Relaxed structures from a DFT study of the (122) twin boundary in C54 TiSi2

They can include metastable forms and reference structures, such as a clean host or a free molecule. Learned potentials proposed many of the starting structures, and made any amorphous part.

One form of the boundary (80 Si and 40 Ti atoms), relaxed in r2SCAN:
120
Lattice="5.9227 0 0 -0.2075 11.2422 0 0 0 25.4348" pbc="T T T"
Si 1.795 10.906 0.105
Ti -0.02 1.202 0.309
Si 0.805 8.324 0.481
Si 4.772 9.897 0.745
Ti 5.81 5.784 0.977
Si 3.768 7.287 1.121
Si 4.894 3.271 1.438
Ti 2.824 4.77 1.599
Si 3.861 0.693 1.732
Si 1.928 2.261 2.037
Ti 2.729 9.368 2.138
Si 0.725 10.934 2.34
Si 1.791 6.827 2.619
Ti 5.69 8.361 2.807
Si 0.792 4.262 3.131
Si 4.76 5.804 3.293
Ti 5.822 1.736 3.451
Si 3.741 3.239 3.729
Si 4.676 10.489 3.755
Ti 2.813 0.73 4.061
Si 3.593 7.873 4.179
Si 1.619 9.455 4.407
Ti 2.774 5.319 4.78
Si 0.803 6.866 4.928
Si 1.838 2.725 5.492
Si 0.751 0.37 5.65
Ti 5.736 4.314 5.61
Si 4.622 1.827 5.66
Ti 5.512 8.952 5.746
Si 3.402 10.313 5.821
Si 4.709 6.571 6.141
Ti 2.626 7.907 6.574
Si 2.113 5.438 7.177
Si 1.356 9.955 7.17
Ti 2.791 1.001 7.318
Si 3.675 3.559 7.463
Si 4.633 10.665 7.755
Ti 5.733 1.962 7.931
Si 4.587 5.96 8.361
Si 0.525 4.356 8.477
Ti 5.617 8.505 8.62
Si 1.768 7.108 8.956
Si 0.668 11.209 9.154
Ti 2.671 9.598 9.305
Si 1.881 2.459 9.379
Si 3.79 0.902 9.699
Ti 2.723 4.937 9.888
Si 4.75 3.421 10.058
Si 3.734 7.502 10.319
Ti 5.772 5.968 10.503
Si 4.717 10.103 10.702
Si 0.73 8.523 10.968
Ti 5.841 1.394 11.144
Si 1.758 11.105 11.354
Si 0.811 3.9 11.583
Ti 2.864 2.409 11.756
Si 1.836 6.482 11.999
Si 3.811 4.958 12.208
Ti 2.78 9.023 12.414
Si 4.816 7.509 12.609
Si 3.92 0.337 12.822
Ti 5.735 10.04 13.026
Si 4.91 2.918 13.198
Si 0.943 1.345 13.462
Ti -0.095 5.458 13.694
Si 1.948 3.955 13.838
Si 0.822 7.971 14.156
Ti 2.891 6.472 14.317
Si 1.854 10.549 14.449
Si 3.787 8.981 14.754
Ti 2.986 1.874 14.855
Si 4.99 0.308 15.057
Si 3.924 4.415 15.336
Ti 0.026 2.881 15.525
Si 4.924 6.98 15.848
Si 0.955 5.438 16.011
Ti -0.107 9.507 16.168
Si 1.974 8.003 16.447
Si 1.039 0.754 16.473
Ti 2.903 10.512 16.779
Si 2.123 3.369 16.897
Si 4.096 1.787 17.124
Ti 2.942 5.923 17.498
Si 4.912 4.376 17.645
Si 3.877 8.517 18.21
Ti -0.021 6.929 18.327
Si 1.093 9.415 18.377
Si 4.965 10.872 18.367
Si 2.314 0.929 18.539
Ti 0.203 2.291 18.464
Si 1.007 4.671 18.858
Ti 3.089 3.335 19.292
Si 4.359 1.287 19.888
Si 3.602 5.804 19.895
Ti 2.924 10.241 20.036
Si 2.04 7.684 20.181
Si 1.082 0.577 20.472
Ti -0.018 9.281 20.648
Si 1.128 5.282 21.078
Si 5.19 6.886 21.195
Ti 0.098 2.737 21.338
Si 3.947 4.135 21.673
Si 5.047 0.033 21.872
Ti 3.044 1.644 22.022
Si 3.835 8.783 22.096
Si 1.926 10.34 22.417
Ti 2.992 6.305 22.605
Si 0.965 7.821 22.775
Si 1.981 3.74 23.036
Ti -0.057 5.274 23.22
Si 0.998 1.139 23.419
Si 4.985 2.719 23.685
Ti -0.126 9.849 23.862
Si 3.957 0.137 24.072
Si 4.904 7.342 24.3
Ti 2.851 8.833 24.474
Si 3.879 4.76 24.717
Si 1.905 6.284 24.926
Ti 2.935 2.219 25.131
Si 0.9 3.733 25.326

One form of the boundary (80 Si and 40 Ti atoms), relaxed in r2SCAN:
120
Lattice="5.9227 0 0 -0.2075 11.2422 0 0 0 25.4349" pbc="T T T"
Si 1.932 3.271 0.172
Ti 5.785 4.77 0.333
Si 0.9 0.693 0.465
Si 4.89 2.261 0.77
Ti 5.691 9.368 0.871
Si 3.687 10.934 1.074
Si 4.753 6.827 1.352
Ti 2.728 8.361 1.541
Si 3.753 4.262 1.864
Si 1.799 5.804 2.027
Ti 2.861 1.736 2.184
Si 0.78 3.239 2.463
Si 1.715 10.489 2.489
Ti 5.774 0.73 2.795
Si 0.631 7.873 2.913
Si 4.581 9.455 3.14
Ti 5.735 5.319 3.514
Si 3.765 6.866 3.661
Si 4.799 2.725 4.226
Ti 2.775 4.314 4.343
Si 3.712 0.37 4.383
Si 1.661 1.827 4.393
Ti 2.551 8.952 4.48
Si 0.44 10.314 4.555
Si 1.748 6.571 4.875
Ti 5.588 7.907 5.308
Si 5.074 5.438 5.911
Si 4.318 9.956 5.904
Ti 5.753 1.001 6.052
Si 0.714 3.559 6.196
Si 1.672 10.665 6.489
Ti 2.771 1.962 6.664
Si 1.625 5.96 7.095
Si 3.486 4.356 7.211
Ti 2.655 8.505 7.354
Si 4.729 7.108 7.689
Si 3.63 11.209 7.888
Ti 5.632 9.598 8.038
Si 4.842 2.459 8.112
Si 0.828 0.902 8.433
Ti 5.685 4.937 8.621
Si 1.789 3.421 8.792
Si 0.773 7.502 9.053
Ti 2.81 5.968 9.237
Si 1.756 10.103 9.435
Si 3.692 8.523 9.702
Ti 2.879 1.394 9.878
Si 4.72 11.105 10.088
Si 3.772 3.9 10.317
Ti 5.825 2.409 10.49
Si 4.797 6.482 10.733
Si 0.849 4.958 10.942
Ti 5.741 9.023 11.147
Si 1.854 7.509 11.342
Si 0.958 0.337 11.556
Ti 2.774 10.04 11.76
Si 1.949 2.918 11.932
Si 3.904 1.345 12.195
Ti 2.866 5.458 12.428
Si 4.909 3.955 12.572
Si 3.783 7.971 12.889
Ti -0.07 6.472 13.05
Si 4.815 10.549 13.182
Si 0.825 8.981 13.488
Ti 0.025 1.874 13.589
Si 2.029 0.308 13.791
Si 0.962 4.415 14.07
Ti 2.987 2.881 14.258
Si 1.962 6.98 14.582
Si 3.916 5.438 14.744
Ti 2.854 9.507 14.902
Si 4 0.754 15.206
Si 4.936 8.004 15.18
Ti -0.059 10.512 15.512
Si 5.084 3.369 15.63
Si 1.134 1.787 15.858
Ti -0.02 5.923 16.231
Si 1.95 4.376 16.379
Si 0.916 8.517 16.943
Ti 2.94 6.928 17.061
Si 4.054 9.415 17.111
Si 2.003 10.872 17.101
Ti 3.164 2.29 17.197
Si 5.275 0.929 17.272
Si 3.968 4.671 17.592
Ti 0.128 3.335 18.025
Si 1.398 1.287 18.621
Si 0.641 5.804 18.628
Ti -0.038 10.241 18.769
Si 5.001 7.683 18.914
Si 4.044 0.577 19.206
Ti 2.944 9.28 19.382
Si 4.09 5.282 19.812
Si 2.229 6.886 19.928
Ti 3.06 2.737 20.071
Si 0.986 4.135 20.407
Si 2.086 0.033 20.605
Ti 0.083 1.644 20.756
Si 0.873 8.783 20.829
Si 4.887 10.34 21.15
Ti 0.031 6.305 21.339
Si 3.926 7.821 21.509
Si 4.943 3.74 21.77
Ti 2.905 5.274 21.954
Si 3.96 1.139 22.153
Si 2.024 2.719 22.419
Ti 2.836 9.849 22.595
Si 0.996 0.137 22.805
Si 1.943 7.342 23.034
Ti -0.11 8.833 23.207
Si 0.918 4.76 23.45
Si 4.866 6.284 23.659
Ti -0.026 2.219 23.865
Si 3.861 3.733 24.06
Si 4.757 10.906 24.273
Ti 2.941 1.202 24.477
Si 3.766 8.324 24.649
Si 1.811 9.897 24.913
Ti 2.849 5.784 25.145
Si 0.806 7.287 25.289

One form of the boundary (160 Si and 80 Ti atoms), relaxed in r2SCAN:
240
Lattice="11.8455 0 0 5.7152 11.2422 0 0 0 25.5054" pbc="T T T"
Si 9.612 8.227 0.06
Si 15.558 8.213 0.068
Si 7.667 9.794 0.32
Si 13.604 9.782 0.327
Ti 8.677 5.68 0.528
Ti 14.641 5.688 0.574
Si 6.646 7.185 0.677
Si 12.618 7.203 0.733
Si 1.859 3.164 1.03
Si 7.753 3.159 1.015
Ti 5.703 4.663 1.164
Ti 11.665 4.681 1.201
Si 0.846 0.576 1.331
Si 6.746 0.576 1.322
Si 10.764 2.147 1.613
Si 4.817 2.16 1.627
Ti 5.642 9.252 1.738
Ti 11.566 9.267 1.762
Si 9.547 10.818 1.942
Si 15.486 10.81 1.934
Si 4.701 6.724 2.197
Si 10.63 6.761 2.169
Ti 8.568 8.247 2.386
Ti 14.514 8.246 2.411
Si 9.58 4.16 2.605
Si 3.679 4.161 2.737
Si 7.65 5.713 2.882
Ti 2.787 1.618 3.032
Ti 8.728 1.627 2.996
Si 13.575 5.738 2.951
Si 6.634 3.127 3.293
Si 12.638 3.2 3.341
Si 13.51 10.364 3.345
Si 7.588 10.352 3.383
Ti 5.707 0.631 3.664
Ti 11.681 0.628 3.656
Si 6.5 7.736 3.802
Si 12.437 7.747 3.89
Si 16.395 9.35 4.005
Si 10.39 9.402 4.008
Ti 11.467 5.228 4.268
Si 9.512 6.79 4.332
Si 3.601 6.687 4.444
Ti 5.692 5.187 4.46
Si 10.627 2.653 4.709
Si 4.552 2.601 5.045
Ti 8.609 4.214 5.065
Si 9.632 0.243 5.178
Si 7.624 1.608 5.207
Ti 2.572 4.321 5.227
Si 3.695 0.177 5.3
Si 1.689 1.752 5.259
Ti 14.412 8.858 5.422
Si 12.267 10.199 5.393
Ti 8.397 8.831 5.454
Si 6.327 10.243 5.487
Si 7.567 6.501 5.917
Ti 5.384 7.838 6.112
Si 6.492 3.388 6.414
Si 12.447 5.567 6.627
Ti 10.01 6.312 6.78
Si 14.748 6.522 6.849
Si 10.411 9.34 6.77
Si 16.17 9.994 6.804
Ti 5.747 0.918 6.904
Ti 11.644 1.061 6.878
Si 12.473 8.053 6.941
Si 10.469 3.75 6.972
Si 5.618 5.502 7.078
Si 7.647 10.729 7.343
Si 13.547 10.719 7.334
Si 12.831 3.407 7.433
Ti 2.952 1.948 7.497
Ti 8.585 2.041 7.559
Si 8.061 4.83 7.8
Si 3.639 4.417 8.029
Ti 14.615 8.643 8.329
Ti 8.545 8.594 8.361
Si 4.854 7.213 8.629
Si 9.616 11.172 8.734
Si 9.774 0.049 8.759
Si 10.645 7.321 8.932
Ti 5.674 9.692 8.93
Si 4.899 2.489 9.018
Ti 11.65 9.671 8.981
Si 10.691 2.503 9.068
Si 0.872 1.016 9.268
Si 6.794 0.971 9.311
Ti 11.678 5.037 9.361
Ti 5.763 5.038 9.577
Si 1.935 3.596 9.664
Si 7.859 3.533 9.797
Si 12.78 7.592 9.944
Ti 14.756 6.061 10.027
Si 6.758 7.599 10.004
Ti 8.739 6.076 10.121
Si 7.709 10.236 10.343
Si 13.676 10.203 10.356
Si 15.617 8.634 10.645
Ti 2.928 1.499 10.744
Si 9.632 8.681 10.689
Ti 8.858 1.473 10.764
Si 10.676 11.215 10.992
Si 16.64 11.21 10.967
Si 9.812 4.039 11.139
Si 3.847 4.016 11.229
Ti 5.903 2.524 11.355
Ti 11.828 2.512 11.351
Si 4.841 6.592 11.633
Si 10.776 6.585 11.578
Si 12.766 5.065 11.753
Si 6.836 5.067 11.871
Ti 5.807 9.129 12.048
Ti 11.744 9.125 12.04
Si 13.771 7.608 12.249
Si 7.834 7.623 12.261
Si 6.931 0.448 12.455
Si 1.004 0.452 12.453
Ti 14.683 10.147 12.665
Ti 8.743 10.158 12.681
Si 2.003 3.029 12.82
Si 7.949 3.015 12.812
Si 9.894 1.448 13.072
Si 3.957 1.461 13.08
Ti 2.92 5.554 13.326
Ti 8.884 5.562 13.281
Si 10.914 4.057 13.43
Si 4.942 4.039 13.486
Si 9.808 8.083 13.768
Si 15.702 8.078 13.783
Ti 11.857 6.58 13.916
Ti 5.896 6.561 13.953
Si 10.815 10.666 14.075
Si 16.715 10.666 14.084
Si 6.797 9.095 14.366
Si 12.743 9.083 14.38
Ti 5.995 1.975 14.515
Ti 11.919 1.99 14.491
Si 2.075 0.432 14.686
Si 8.014 0.424 14.695
Si 6.931 4.481 14.921
Si 12.86 4.518 14.95
Ti 8.993 2.995 15.139
Ti 3.046 2.996 15.164
Si 7.98 7.082 15.358
Si 13.881 7.082 15.49
Si 9.911 5.529 15.635
Si 3.986 5.504 15.704
Ti 8.833 9.615 15.749
Ti 14.774 9.624 15.785
Si 10.926 8.116 16.046
Si 4.051 0.878 16.098
Si 9.972 0.89 16.135
Si 4.923 8.042 16.093
Ti 5.88 10.614 16.409
Ti 11.854 10.611 16.417
Si 5.124 3.495 16.643
Si 11.061 3.506 16.555
Si 7.17 1.84 16.761
Si 1.166 1.893 16.758
Ti 6.094 6.014 17.021
Si 8.049 4.452 17.085
Si 13.96 4.555 17.197
Ti 11.869 6.056 17.213
Si 6.934 8.59 17.462
Ti 8.951 7.028 17.818
Si 13.008 8.641 17.798
Si 7.929 11 17.93
Ti 14.989 6.921 17.979
Si 15.872 9.49 18.012
Si 9.937 9.634 17.96
Si 5.294 1.044 18.146
Si 13.866 11.065 18.053
Si 11.234 0.999 18.239
Ti 3.149 2.384 18.175
Ti 9.164 2.411 18.207
Si 9.994 4.741 18.669
Ti 12.177 3.405 18.865
Si 11.068 7.855 19.166
Si 5.114 5.675 19.38
Si 7.149 1.902 19.522
Ti 7.55 4.93 19.533
Si 1.391 1.248 19.557
Si 2.812 4.72 19.602
Ti 5.917 10.182 19.631
Si 5.088 3.189 19.694
Si 7.091 7.492 19.724
Ti 11.814 10.324 19.657
Si 11.943 5.74 19.831
Si 4.014 0.523 20.087
Si 9.913 0.513 20.095
Si 4.73 7.835 20.186
Ti 8.976 9.201 20.311
Ti 14.608 9.294 20.25
Si 9.5 6.412 20.552
Si 13.922 6.826 20.781
Ti 2.946 2.599 21.082
Ti 9.015 2.648 21.113
Si 12.707 4.029 21.381
Si 7.945 0.07 21.486
Si 7.787 11.193 21.512
Ti 11.887 1.55 21.682
Ti 5.91 1.571 21.734
Si 6.916 3.922 21.685
Si 6.87 8.739 21.821
Si 12.662 8.753 21.771
Si 16.689 10.227 22.021
Ti 5.883 6.205 22.114
Si 10.767 10.271 22.064
Ti 11.798 6.205 22.33
Si 15.625 7.646 22.416
Si 9.702 7.709 22.55
Si 4.781 3.65 22.696
Si 10.803 3.643 22.757
Ti 2.805 5.181 22.78
Ti 8.821 5.166 22.873
Si 3.884 1.039 23.108
Si 9.852 1.007 23.096
Si 1.944 2.608 23.398
Si 7.929 2.561 23.441
Ti 14.633 9.743 23.496
Ti 8.703 9.769 23.517
Si 0.921 0.032 23.72
Si 6.885 0.027 23.745
Si 7.749 7.203 23.891
Si 13.714 7.227 23.982
Ti 5.732 8.73 24.104
Ti 11.658 8.719 24.107
Si 6.785 4.658 24.331
Si 12.72 4.65 24.386
Si 4.795 6.177 24.506
Si 10.725 6.175 24.624
Ti 5.816 2.117 24.793
Ti 11.753 2.114 24.801
Si 3.79 3.634 25.002
Si 9.726 3.619 25.014
Si 10.63 10.794 25.208
Si 16.557 10.79 25.206
Ti 2.877 1.095 25.418
Ti 8.818 1.084 25.433

One form of the boundary (80 Si and 40 Ti atoms), relaxed in r2SCAN:
120
Lattice="5.9227 0 0 -0.2075 11.2422 0 0 0 25.6061" pbc="T T T"
Si 4.862 3.241 0.215
Ti 2.82 4.758 0.355
Si 3.853 0.677 0.508
Si 1.915 2.237 0.802
Ti 2.728 9.36 0.91
Si 0.706 10.913 1.102
Si 1.806 6.836 1.329
Ti 5.671 8.35 1.547
Si 0.769 4.265 1.847
Si 4.707 5.812 2.06
Ti 5.811 1.727 2.235
Si 3.771 3.261 2.521
Si 4.687 10.46 2.554
Ti 2.819 0.7 2.843
Si 3.579 7.881 2.958
Si 1.602 9.463 3.172
Si 0.792 6.921 3.538
Ti 2.715 5.316 3.598
Si 1.807 2.702 3.952
Ti 5.723 4.254 4.29
Si 0.74 0.307 4.441
Si 4.626 1.779 4.463
Ti 5.523 8.905 4.549
Si 3.413 10.291 4.609
Si 4.687 6.477 4.906
Ti 2.665 7.87 5.38
Si 1.017 5.988 5.809
Si 1.395 9.926 5.977
Ti 2.782 0.994 6.106
Si 1.67 3.651 6.25
Si 4.04 3.838 6.451
Si 4.604 10.581 6.586
Ti 5.715 1.893 6.76
Si 4.072 6.375 7.234
Ti 5.668 8.436 7.453
Si 1.809 7.035 7.864
Si 0.667 11.151 7.974
Ti 2.663 9.541 8.146
Si 1.771 2.383 8.329
Si 3.783 0.931 8.49
Si 4.852 3.445 8.846
Ti 2.779 4.899 8.766
Ti 5.744 6.012 9.344
Si 3.761 7.575 9.346
Si 4.707 10.125 9.546
Si 0.715 8.548 9.836
Ti 5.829 1.388 9.964
Si 1.766 11.113 10.187
Si 0.827 3.925 10.378
Ti 2.902 2.432 10.57
Si 1.827 6.498 10.84
Si 3.832 4.967 11.069
Ti 2.774 9.039 11.284
Si 4.846 7.539 11.514
Si 3.911 0.346 11.673
Ti -0.181 10.054 11.877
Si 4.931 2.919 12.03
Si 0.947 1.349 12.296
Ti -0.073 5.465 12.542
Si 1.949 3.941 12.646
Si 0.853 8.001 13.018
Ti 2.896 6.484 13.158
Si 1.862 10.565 13.311
Si 3.8 9.005 13.605
Ti 2.987 1.882 13.713
Si 5.009 0.329 13.905
Si 3.909 4.406 14.132
Ti 0.044 2.893 14.35
Si 4.946 6.977 14.65
Si 1.008 5.43 14.863
Ti -0.096 9.515 15.038
Si 1.944 7.981 15.324
Si 1.028 0.782 15.357
Ti 2.896 10.542 15.646
Si 2.136 3.361 15.762
Si 4.114 1.779 15.975
Si 4.923 4.321 16.341
Ti 3 5.927 16.401
Si 3.908 8.54 16.755
Ti -0.008 6.989 17.093
Si 4.975 10.935 17.244
Si 1.089 9.463 17.266
Si 2.302 0.952 17.412
Ti 0.193 2.337 17.352
Si 1.029 4.765 17.709
Ti 3.05 3.372 18.183
Si 4.698 5.254 18.612
Si 4.321 1.316 18.78
Ti 2.933 10.248 18.909
Si 4.045 7.592 19.053
Si 1.676 7.404 19.254
Si 1.112 0.662 19.389
Ti 0 9.349 19.563
Si 1.644 4.867 20.037
Ti 0.048 2.806 20.256
Si 3.906 4.207 20.667
Si 5.048 0.091 20.777
Ti 3.052 1.702 20.949
Si 3.945 8.859 21.132
Si 1.932 10.311 21.293
Ti 2.936 6.344 21.569
Si 0.863 7.797 21.649
Si 1.955 3.667 22.149
Ti -0.029 5.23 22.147
Si 1.008 1.117 22.349
Si 5 2.694 22.639
Ti -0.113 9.854 22.767
Si 3.95 0.129 22.99
Si 4.888 7.317 23.182
Ti 2.813 8.811 23.373
Si 3.889 4.744 23.643
Si 1.883 6.275 23.872
Ti 2.942 2.203 24.087
Si 0.869 3.703 24.317
Si 1.804 10.897 24.477
Ti 5.897 1.188 24.68
Si 0.785 8.323 24.833
Si 4.768 9.894 25.099
Ti 5.788 5.778 25.345
Si 3.766 7.301 25.449

One form of the boundary (80 Si and 40 Ti atoms), relaxed in r2SCAN:
120
Lattice="5.9227 0 0 -0.2075 11.2422 0 0 0 25.4349" pbc="T T T"
Si 1.933 3.271 0.211
Ti 5.786 4.77 0.372
Si 0.9 0.693 0.505
Si 4.89 2.261 0.81
Ti 5.691 9.369 0.911
Si 3.687 10.934 1.113
Si 4.753 6.827 1.391
Ti 2.729 8.361 1.58
Si 3.753 4.262 1.904
Si 1.799 5.804 2.065
Ti 2.861 1.736 2.224
Si 0.78 3.239 2.502
Si 1.716 10.489 2.528
Ti 5.774 0.73 2.835
Si 0.632 7.873 2.951
Si 4.581 9.455 3.179
Ti 5.735 5.319 3.552
Si 3.765 6.866 3.7
Si 4.8 2.725 4.265
Si 3.712 0.37 4.423
Si 1.66 1.828 4.433
Ti 2.776 4.314 4.383
Ti 2.551 8.951 4.519
Si 0.441 10.313 4.594
Si 1.747 6.57 4.912
Ti 5.588 7.906 5.346
Si 5.074 5.436 5.949
Si 4.318 9.955 5.943
Ti 5.753 1 6.091
Si 0.714 3.557 6.242
Si 1.672 10.665 6.528
Ti 2.771 1.962 6.704
Si 1.626 5.961 7.133
Si 3.485 4.357 7.25
Ti 2.656 8.505 7.393
Si 4.729 7.107 7.728
Si 3.63 11.209 7.927
Ti 5.632 9.597 8.078
Si 4.842 2.459 8.151
Si 0.828 0.902 8.472
Ti 5.685 4.937 8.66
Si 1.789 3.421 8.831
Si 0.772 7.502 9.092
Ti 2.81 5.968 9.276
Si 1.755 10.103 9.475
Si 3.692 8.523 9.741
Ti 2.879 1.393 9.917
Si 4.719 11.104 10.127
Si 3.772 3.9 10.356
Ti 5.825 2.409 10.529
Si 4.797 6.482 10.772
Si 0.849 4.958 10.981
Ti 5.741 9.023 11.187
Si 1.854 7.509 11.381
Si 0.958 0.336 11.595
Ti 2.774 10.04 11.799
Si 1.948 2.918 11.971
Si 3.904 1.345 12.235
Ti 2.866 5.458 12.467
Si 4.908 3.955 12.611
Si 3.783 7.971 12.929
Ti -0.07 6.472 13.089
Si 4.815 10.549 13.222
Si 0.825 8.981 13.527
Ti 0.024 1.874 13.628
Si 2.028 0.308 13.83
Si 0.962 4.415 14.108
Ti 2.987 2.881 14.297
Si 1.962 6.98 14.621
Si 3.916 5.438 14.783
Ti 2.854 9.506 14.941
Si 4 0.754 15.245
Si 4.935 8.003 15.22
Ti -0.059 10.512 15.552
Si 5.083 3.369 15.669
Si 1.134 1.787 15.897
Ti -0.02 5.923 16.269
Si 1.95 4.376 16.417
Si 0.915 8.517 16.982
Ti 2.94 6.929 17.101
Si 2.003 10.873 17.14
Ti 3.164 2.291 17.236
Si 4.055 9.414 17.151
Si 5.275 0.929 17.311
Si 3.968 4.672 17.63
Ti 0.128 3.336 18.064
Si 1.397 1.287 18.66
Si 0.641 5.806 18.666
Ti -0.037 10.242 18.809
Si 5.002 7.685 18.96
Si 4.043 0.578 19.245
Ti 2.944 9.28 19.421
Si 4.09 5.282 19.85
Si 2.23 6.885 19.968
Ti 3.06 2.737 20.11
Si 0.986 4.136 20.445
Si 2.086 0.033 20.644
Ti 0.083 1.645 20.795
Si 0.873 8.783 20.868
Si 4.887 10.34 21.19
Ti 0.03 6.305 21.378
Si 3.927 7.821 21.548
Si 4.943 3.74 21.809
Ti 2.905 5.274 21.993
Si 3.96 1.139 22.192
Si 2.024 2.72 22.458
Ti 2.836 9.849 22.634
Si 0.996 0.138 22.844
Si 1.943 7.342 23.073
Ti -0.11 8.834 23.246
Si 0.919 4.76 23.489
Si 4.867 6.284 23.698
Ti -0.025 2.219 23.904
Si 3.862 3.733 24.099
Si 4.757 10.906 24.313
Ti 2.942 1.202 24.516
Si 3.767 8.325 24.688
Si 1.812 9.897 24.952
Ti 2.849 5.784 25.184
Si 0.807 7.287 25.328

The cleaved cell (80 Si and 40 Ti atoms, net moment 0.5 μB), relaxed in r2SCAN with forces of up to 0.11 eV/Å left:
120
Lattice="5.9227 0 0 -0.2075 11.2422 0 0 0 38.4348" pbc="T T F"
Ti 2.917 1.021 6.771
Si 4.565 10.644 6.935
Si 3.689 3.524 7.274
Ti 5.64 1.884 7.391
Si 4.346 6.135 7.539
Si 0.449 4.379 7.815
Ti 5.592 8.46 7.905
Si 1.835 7.114 8.125
Si 0.724 11.045 8.108
Ti 2.718 9.59 8.536
Si 1.851 2.459 8.653
Si 3.827 0.843 9.048
Ti 2.705 4.942 9.218
Si 4.783 3.441 9.454
Si 3.716 7.511 9.609
Ti 5.763 5.987 9.768
Si 4.713 10.052 10.005
Si 0.765 8.513 10.219
Ti 5.863 1.364 10.438
Si 1.738 11.055 10.577
Si 0.838 3.935 10.907
Ti 2.854 2.396 11.078
Si 1.833 6.504 11.278
Si 3.813 4.96 11.521
Ti 2.771 9.009 11.718
Si 4.822 7.502 11.895
Si 3.903 0.297 12.108
Ti -0.176 10.03 12.315
Si 4.9 2.905 12.51
Si 0.939 1.327 12.76
Ti -0.096 5.45 13.005
Si 1.939 3.948 13.148
Si 0.824 7.969 13.453
Ti 2.885 6.47 13.617
Si 1.861 10.544 13.746
Ti 2.988 1.864 14.149
Si 3.794 8.973 14.052
Si 4.989 0.294 14.347
Si 3.924 4.412 14.645
Ti 0.022 2.873 14.827
Si 4.926 6.971 15.141
Si 0.953 5.428 15.318
Ti -0.109 9.497 15.474
Si 1.976 7.99 15.736
Si 1.043 0.744 15.771
Ti 2.906 10.497 16.078
Si 2.124 3.355 16.199
Si 4.095 1.773 16.426
Ti 2.942 5.915 16.807
Si 4.909 4.359 16.95
Si 3.881 8.502 17.505
Ti -0.019 6.912 17.622
Si 1.097 9.4 17.672
Si 4.967 10.856 17.672
Si 2.314 0.906 17.837
Ti 0.204 2.272 17.773
Si 1.008 4.657 18.159
Ti 3.081 3.312 18.592
Si 4.36 1.267 19.195
Si 3.614 5.773 19.199
Ti 2.923 10.219 19.337
Si 2.044 7.642 19.427
Si 1.089 0.556 19.778
Ti -0.003 9.257 19.947
Si 1.14 5.251 20.383
Si 5.203 6.862 20.491
Ti 0.102 2.71 20.649
Si 3.952 4.104 20.976
Si 5.055 0.008 21.18
Ti 3.049 1.614 21.329
Si 3.845 8.765 21.393
Si 1.934 10.312 21.721
Ti 3.001 6.281 21.903
Si 0.978 7.803 22.073
Si 1.986 3.709 22.341
Ti -0.05 5.247 22.517
Si 1.005 1.108 22.735
Si 4.987 2.684 22.994
Ti -0.119 9.822 23.172
Si 3.954 0.107 23.381
Si 4.914 7.32 23.585
Ti 2.862 8.81 23.771
Si 3.888 4.733 24.004
Si 1.918 6.265 24.223
Ti 2.937 2.185 24.448
Si 0.908 3.705 24.621
Si 1.8 10.866 24.882
Ti -0.018 1.164 25.065
Si 0.82 8.302 25.22
Si 4.785 9.877 25.493
Ti -0.099 5.765 25.701
Si 3.796 7.295 25.828
Si 4.884 3.239 26.134
Ti 2.826 4.739 26.302
Si 3.863 0.65 26.507
Si 1.913 2.21 26.788
Ti 2.758 9.366 26.924
Si 0.699 10.886 27.153
Si 1.862 6.836 27.317
Ti 5.691 8.31 27.545
Si 0.832 4.204 27.829
Si 4.724 5.774 28.013
Ti 5.767 1.702 28.181
Si 3.769 3.249 28.394
Si 4.672 10.378 28.64
Ti 2.808 0.662 28.863
Si 3.667 7.851 29.004
Si 1.653 9.302 29.148
Si 0.649 6.775 29.405
Ti 2.724 5.354 29.538
Ti 5.758 4.242 30.16
Si 2.472 3.026 30.418
Si 0.862 1.411 30.569
Si 4.496 1.731 30.554
Ti 5.589 8.707 30.675
Si 3.865 10.567 30.948
Si 4.537 6.347 31.141
Si 1.459 10.516 31.163
Ti 2.674 8.055 31.282
Si 0.944 6.245 31.664
